Relaxed surfaces of FeB2 (Pnma)

Miller indices refer to the conventional cell with roughly a = 4.8 Å, b = 4.8 Å, c = 3.7 Å. A slab's termination, or an adsorbate's site, needn't be the most stable one. Unless it was free, the lattice is the bulk crystal's, which may come from another functional.

A (100) slab (16 B and 8 Fe atoms), relaxed in RPBE:
24
Lattice="3.7607 0 0 0 4.8275 0 0 0 22.9524" pbc="T T F"
B 0.455 0.375 7.269
B 0.455 2.039 7.269
Fe 2.331 1.207 7.763
Fe 1.398 3.621 7.989
B 3.288 2.773 8.575
B 3.288 4.468 8.575
B 1.495 0.334 9.514
B 1.495 2.08 9.514
Fe 3.305 1.207 10.174
Fe 0.468 3.621 10.356
B 2.293 2.751 11.05
B 2.293 4.49 11.05
B 0.413 0.337 11.903
B 0.413 2.076 11.903
Fe 2.348 1.207 12.596
Fe 1.424 3.621 12.778
B 3.375 2.748 13.439
B 3.375 4.493 13.439
B 1.407 0.359 14.377
B 1.407 2.054 14.377
Fe 3.278 1.207 14.963
Fe 0.451 3.621 15.19
B 2.336 2.788 15.684
B 2.336 4.453 15.684

A (100) slab with N added as an adsorbate (32 B, 16 Fe and 1 N atoms), relaxed in RPBE with the first 28 atoms held:
49
Lattice="3.7607 4.8275 0 -3.7607 4.8275 0 0 0 22.9524" pbc="T T F"
B 0.455 2.039 6.019
B -3.305 5.202 6.019
B 0.455 5.202 6.019
B 0.455 6.867 6.019
Fe -1.429 6.034 6.513
Fe 2.331 6.034 6.513
Fe -2.363 3.621 6.739
Fe 1.398 3.621 6.739
B -0.473 2.773 7.325
B -0.473 4.468 7.325
B 3.288 4.468 7.325
B -0.473 7.601 7.325
B 1.495 2.08 8.264
B -2.266 5.162 8.264
B 1.495 5.162 8.264
B 1.495 6.907 8.264
Fe -0.456 1.207 8.924
Fe -0.456 6.034 8.924
Fe 0.468 3.621 9.106
Fe 0.468 8.448 9.106
B -1.468 2.751 9.8
B -1.468 4.49 9.8
B 2.293 4.49 9.8
B -1.468 7.579 9.8
B 0.413 2.076 10.653
B -3.348 5.165 10.653
B 0.413 5.165 10.653
B 0.413 6.904 10.653
Fe -1.407 6.036 11.334
Fe 2.354 6.033 11.334
Fe -2.346 3.621 11.527
Fe 1.431 3.621 11.536
B -0.397 2.759 12.193
B -0.397 4.482 12.193
B 3.376 4.498 12.209
B -0.385 7.571 12.209
B 1.459 2.081 13.097
B -2.344 5.186 13.091
B 1.459 5.161 13.096
B 1.417 6.883 13.091
Fe -0.458 1.226 13.702
Fe -0.458 6.016 13.702
Fe 0.432 3.621 13.944
Fe 0.502 8.448 13.966
B -1.424 2.78 14.445
B -1.425 4.461 14.445
B 2.246 4.717 14.644
B -1.515 7.352 14.644
N 2.234 3.621 15.513

A (100) slab with N added as an adsorbate (32 B, 16 Fe and 1 N atoms), relaxed in RPBE with the first 28 atoms held:
49
Lattice="3.7607 4.8275 0 -3.7607 4.8275 0 0 0 22.9524" pbc="T T F"
B 0.455 2.039 6.019
B -3.305 5.202 6.019
B 0.455 5.202 6.019
B 0.455 6.867 6.019
Fe -1.429 6.034 6.513
Fe 2.331 6.034 6.513
Fe -2.363 3.621 6.739
Fe 1.398 3.621 6.739
B -0.473 2.773 7.325
B -0.473 4.468 7.325
B 3.288 4.468 7.325
B -0.473 7.601 7.325
B 1.495 2.08 8.264
B -2.266 5.162 8.264
B 1.495 5.162 8.264
B 1.495 6.907 8.264
Fe -0.456 1.207 8.924
Fe -0.456 6.034 8.924
Fe 0.468 3.621 9.106
Fe 0.468 8.448 9.106
B -1.468 2.751 9.8
B -1.468 4.49 9.8
B 2.293 4.49 9.8
B -1.468 7.579 9.8
B 0.413 2.076 10.653
B -3.348 5.165 10.653
B 0.413 5.165 10.653
B 0.413 6.904 10.653
Fe -1.414 6.029 11.349
Fe 2.353 6.036 11.337
Fe -2.341 3.621 11.536
Fe 1.426 3.618 11.532
B -0.388 2.752 12.203
B -0.388 4.49 12.201
B 3.373 4.485 12.211
B -0.391 7.571 12.195
B 1.387 5.194 13.049
B 1.459 2.088 13.13
B -2.342 5.21 13.149
B 1.454 6.902 13.077
Fe -0.474 1.199 13.706
Fe -0.463 6.047 13.759
Fe 0.469 3.618 13.948
Fe 0.461 8.412 13.987
B -1.417 4.413 14.407
B 2.28 4.524 14.392
B -1.371 2.761 14.451
B 2.221 2.857 14.745
N -0.403 7.064 15.293

A (210) slab (32 B and 16 Fe atoms), relaxed in RPBE:
48
Lattice="3.7607 0 0 0 10.7994 0 0 0 21.7183" pbc="T T F"
Fe 1.373 1.049 7.301
Fe 0.507 6.449 7.301
B 0.426 2.76 7.394
B 1.455 8.16 7.394
B 2.506 5.252 7.533
B 3.135 10.652 7.533
B 0.384 4.431 7.723
B 1.497 9.831 7.723
B 3.232 1.469 8.034
Fe 2.311 3.332 8.033
B 2.409 6.868 8.034
Fe 3.33 8.732 8.033
B 1.478 1.723 9.237
B 0.402 7.123 9.237
Fe 1.434 5.351 9.348
Fe 0.447 10.75 9.348
B 3.365 4.285 9.539
B 2.276 9.685 9.539
B 1.48 3.29 10.02
B 0.401 8.69 10.02
Fe 3.286 2.216 10.216
Fe 2.355 7.615 10.216
B 2.274 0.433 10.343
B 3.367 5.833 10.343
B 0.393 0.651 11.376
B 1.487 6.051 11.376
Fe 0.475 4.268 11.503
Fe 1.405 9.668 11.503
B 2.281 3.193 11.699
B 3.36 8.593 11.699
B 0.395 2.198 12.18
B 1.485 7.598 12.18
Fe 2.327 1.133 12.37
Fe 3.314 6.533 12.37
B 2.283 4.76 12.481
B 3.358 10.16 12.481
Fe 1.45 3.151 13.685
B 0.529 5.015 13.684
Fe 0.431 8.551 13.685
B 1.352 10.415 13.684
B 3.377 2.053 13.995
B 2.264 7.452 13.995
B 1.254 1.232 14.185
B 0.626 6.631 14.185
B 3.335 3.723 14.324
B 2.306 9.123 14.324
Fe 3.254 0.035 14.417
Fe 2.387 5.435 14.417

A (210) slab with N added as an adsorbate (64 B, 32 Fe and 1 N atoms), relaxed in RPBE with the first 48 atoms held:
97
Lattice="7.5214 0 0 0 10.7994 0 0 0 21.7183" pbc="T T F"
Fe 1.373 1.049 6.051
Fe 5.134 1.049 6.051
B 0.426 2.76 6.144
B 4.186 2.76 6.144
Fe 0.507 6.449 6.051
Fe 4.268 6.449 6.051
B 1.455 8.16 6.144
B 5.215 8.16 6.144
B 2.506 5.252 6.283
B 6.267 5.252 6.283
B 3.135 10.652 6.283
B 6.895 10.652 6.283
B 0.384 4.431 6.473
B 4.144 4.431 6.473
B 1.497 9.831 6.473
B 5.257 9.831 6.473
B 3.232 1.469 6.784
B 6.993 1.469 6.784
Fe 2.311 3.332 6.783
Fe 6.072 3.332 6.783
B 2.409 6.868 6.784
B 6.17 6.868 6.784
Fe 3.33 8.732 6.783
Fe 7.091 8.732 6.783
B 1.478 1.723 7.987
B 5.239 1.723 7.987
B 0.402 7.123 7.987
B 4.163 7.123 7.987
Fe 1.434 5.351 8.098
Fe 5.194 5.351 8.098
Fe 0.447 10.75 8.098
Fe 4.207 10.75 8.098
B 3.365 4.285 8.289
B 7.126 4.285 8.289
B 2.276 9.685 8.289
B 6.036 9.685 8.289
B 1.48 3.29 8.77
B 5.24 3.29 8.77
B 0.401 8.69 8.77
B 4.161 8.69 8.77
Fe 3.286 2.216 8.966
Fe 7.046 2.216 8.966
Fe 2.355 7.615 8.966
Fe 6.116 7.615 8.966
B 2.274 0.433 9.093
B 6.034 0.433 9.093
B 3.367 5.833 9.093
B 7.128 5.833 9.093
B 4.15 0.639 10.135
B 1.495 6.052 10.132
B 5.244 6.062 10.11
B 0.388 0.651 10.158
Fe 4.23 4.269 10.25
Fe 1.417 9.666 10.244
Fe 0.466 4.259 10.269
Fe 5.172 9.656 10.254
B 7.125 8.592 10.448
B 2.302 3.181 10.473
B 5.984 3.157 10.453
B 3.373 8.58 10.463
B 0.458 2.215 10.87
B 4.137 2.181 10.934
B 1.496 7.612 10.915
B 5.241 7.598 10.934
Fe 2.319 1.111 11.126
Fe 6.087 1.117 11.114
Fe 7.084 6.536 11.091
B 5.953 4.79 11.223
Fe 3.327 6.537 11.155
B 3.37 10.147 11.24
B 7.126 10.167 11.22
B 2.294 4.76 11.273
B 7.042 3.656 12.191
Fe 5.129 3.131 12.422
Fe 1.485 3.151 12.394
B 0.607 5.028 12.394
Fe 0.454 8.588 12.406
B 5.158 10.405 12.432
B 4.271 5.012 12.498
Fe 4.237 8.543 12.473
B 1.424 10.389 12.454
B 2.158 7.44 12.721
B 3.354 2.029 12.782
B 4.63 6.628 12.823
B 6.225 7.443 12.867
B 5.081 1.211 13.026
B 0.479 6.631 13.004
B 3.311 3.728 13.126
Fe 6.222 5.407 13.137
B 2.348 9.088 13.104
B 6.117 9.139 13.116
Fe 3.292 0.005 13.17
Fe 7.043 0.05 13.167
B 1.611 1.167 13.23
B 6.66 2.105 13.228
Fe 2.341 5.455 13.198
N 0.412 1.745 13.807

A (210) slab with N added as an adsorbate (64 B, 32 Fe and 1 N atoms), relaxed in RPBE with the first 48 atoms held:
97
Lattice="7.5214 0 0 0 10.7994 0 0 0 21.7183" pbc="T T F"
Fe 1.373 1.049 6.051
Fe 5.134 1.049 6.051
B 0.426 2.76 6.144
B 4.186 2.76 6.144
Fe 0.507 6.449 6.051
Fe 4.268 6.449 6.051
B 1.455 8.16 6.144
B 5.215 8.16 6.144
B 2.506 5.252 6.283
B 6.267 5.252 6.283
B 3.135 10.652 6.283
B 6.895 10.652 6.283
B 0.384 4.431 6.473
B 4.144 4.431 6.473
B 1.497 9.831 6.473
B 5.257 9.831 6.473
B 3.232 1.469 6.784
B 6.993 1.469 6.784
Fe 2.311 3.332 6.783
Fe 6.072 3.332 6.783
B 2.409 6.868 6.784
B 6.17 6.868 6.784
Fe 3.33 8.732 6.783
Fe 7.091 8.732 6.783
B 1.478 1.723 7.987
B 5.239 1.723 7.987
B 0.402 7.123 7.987
B 4.163 7.123 7.987
Fe 1.434 5.351 8.098
Fe 5.194 5.351 8.098
Fe 0.447 10.75 8.098
Fe 4.207 10.75 8.098
B 3.365 4.285 8.289
B 7.126 4.285 8.289
B 2.276 9.685 8.289
B 6.036 9.685 8.289
B 1.48 3.29 8.77
B 5.24 3.29 8.77
B 0.401 8.69 8.77
B 4.161 8.69 8.77
Fe 3.286 2.216 8.966
Fe 7.046 2.216 8.966
Fe 2.355 7.615 8.966
Fe 6.116 7.615 8.966
B 2.274 0.433 9.093
B 6.034 0.433 9.093
B 3.367 5.833 9.093
B 7.128 5.833 9.093
B 0.395 0.639 10.126
B 4.157 0.65 10.123
B 5.27 6.05 10.133
Fe 4.236 4.277 10.245
B 1.469 6.039 10.177
Fe 5.173 9.669 10.245
Fe 0.466 4.245 10.274
Fe 1.415 9.666 10.261
B 6 3.18 10.419
B 3.361 8.601 10.446
B 2.272 3.187 10.459
B 7.139 8.578 10.46
B 0.435 2.189 10.923
B 4.144 2.205 10.91
B 5.282 7.602 10.923
B 1.507 7.588 10.968
Fe 2.33 1.14 11.144
Fe 6.093 1.123 11.088
Fe 3.323 6.532 11.105
Fe 7.067 6.546 11.117
B 2.3 4.755 11.238
B 6.051 4.777 11.243
B 7.127 10.143 11.241
B 3.376 10.166 11.243
Fe 5.181 3.166 12.374
B 7.09 3.816 12.432
B 4.283 5.049 12.427
Fe 4.244 8.567 12.41
B 5.123 10.456 12.403
Fe 1.447 3.148 12.489
Fe 0.482 8.548 12.467
B 1.388 10.425 12.461
B 3.458 2.055 12.734
B 6.994 2.055 12.732
B 6.003 7.435 12.7
B 2.465 7.479 12.739
B 1.15 1.253 12.89
B 5.16 1.27 13
B 3.342 3.746 13.047
B 4.228 6.645 12.991
B 6.096 9.141 12.997
B 2.353 9.134 13.097
Fe 3.312 0.05 13.181
Fe 7.006 0.059 13.17
Fe 2.393 5.449 13.176
Fe 6.164 5.431 13.229
B 0.167 6.868 13.348
B 0.563 4.515 13.641
N 0.506 5.793 14.214

A (210) slab (64 B and 32 Fe atoms), relaxed in RPBE with the first 48 atoms held:
96
Lattice="7.5214 0 0 0 10.7994 0 0 0 21.7183" pbc="T T F"
Fe 1.373 1.049 6.051
Fe 5.134 1.049 6.051
B 0.426 2.76 6.144
B 4.186 2.76 6.144
Fe 0.507 6.449 6.051
Fe 4.268 6.449 6.051
B 1.455 8.16 6.144
B 5.215 8.16 6.144
B 2.506 5.252 6.283
B 6.267 5.252 6.283
B 3.135 10.652 6.283
B 6.895 10.652 6.283
B 0.384 4.431 6.473
B 4.144 4.431 6.473
B 1.497 9.831 6.473
B 5.257 9.831 6.473
B 3.232 1.469 6.784
B 6.993 1.469 6.784
Fe 2.311 3.332 6.783
Fe 6.072 3.332 6.783
B 2.409 6.868 6.784
B 6.17 6.868 6.784
Fe 3.33 8.732 6.783
Fe 7.091 8.732 6.783
B 1.478 1.723 7.987
B 5.239 1.723 7.987
B 0.402 7.123 7.987
B 4.163 7.123 7.987
Fe 1.434 5.351 8.098
Fe 5.194 5.351 8.098
Fe 0.447 10.75 8.098
Fe 4.207 10.75 8.098
B 3.365 4.285 8.289
B 7.126 4.285 8.289
B 2.276 9.685 8.289
B 6.036 9.685 8.289
B 1.48 3.29 8.77
B 5.24 3.29 8.77
B 0.401 8.69 8.77
B 4.161 8.69 8.77
Fe 3.286 2.216 8.966
Fe 7.046 2.216 8.966
Fe 2.355 7.615 8.966
Fe 6.116 7.615 8.966
B 2.274 0.433 9.093
B 6.034 0.433 9.093
B 3.367 5.833 9.093
B 7.128 5.833 9.093
B 0.393 0.65 10.124
B 4.155 0.652 10.126
B 5.249 6.049 10.123
B 1.486 6.052 10.126
Fe 0.478 4.265 10.254
Fe 4.235 4.271 10.252
Fe 1.407 9.671 10.251
Fe 5.164 9.664 10.256
B 6.041 3.193 10.445
B 7.122 8.594 10.444
B 2.283 3.193 10.452
B 3.359 8.592 10.453
B 0.4 2.193 10.933
B 4.154 2.204 10.925
B 1.49 7.605 10.925
B 5.24 7.591 10.933
Fe 2.329 1.134 11.13
Fe 6.087 1.132 11.111
Fe 3.313 6.534 11.131
Fe 7.076 6.532 11.11
B 2.28 4.761 11.238
B 6.049 4.758 11.225
B 3.362 10.161 11.239
B 7.116 10.159 11.225
Fe 1.449 3.143 12.445
Fe 5.212 3.16 12.426
B 0.537 5.018 12.422
B 4.281 5.011 12.439
Fe 4.193 8.541 12.448
Fe 0.431 8.561 12.426
B 1.362 10.414 12.438
B 5.105 10.417 12.426
B 3.423 2.053 12.735
B 2.214 7.453 12.733
B 7.089 2.051 12.764
B 6.081 7.452 12.762
B 1.195 1.233 12.902
B 4.457 6.631 12.895
B 5.073 1.233 12.963
B 0.565 6.633 12.964
B 3.332 3.721 13.091
B 7.099 3.725 13.059
B 2.311 9.121 13.088
B 6.065 9.126 13.06
Fe 3.27 0.033 13.176
Fe 7.003 0.035 13.162
Fe 2.369 5.432 13.174
Fe 6.164 5.435 13.163
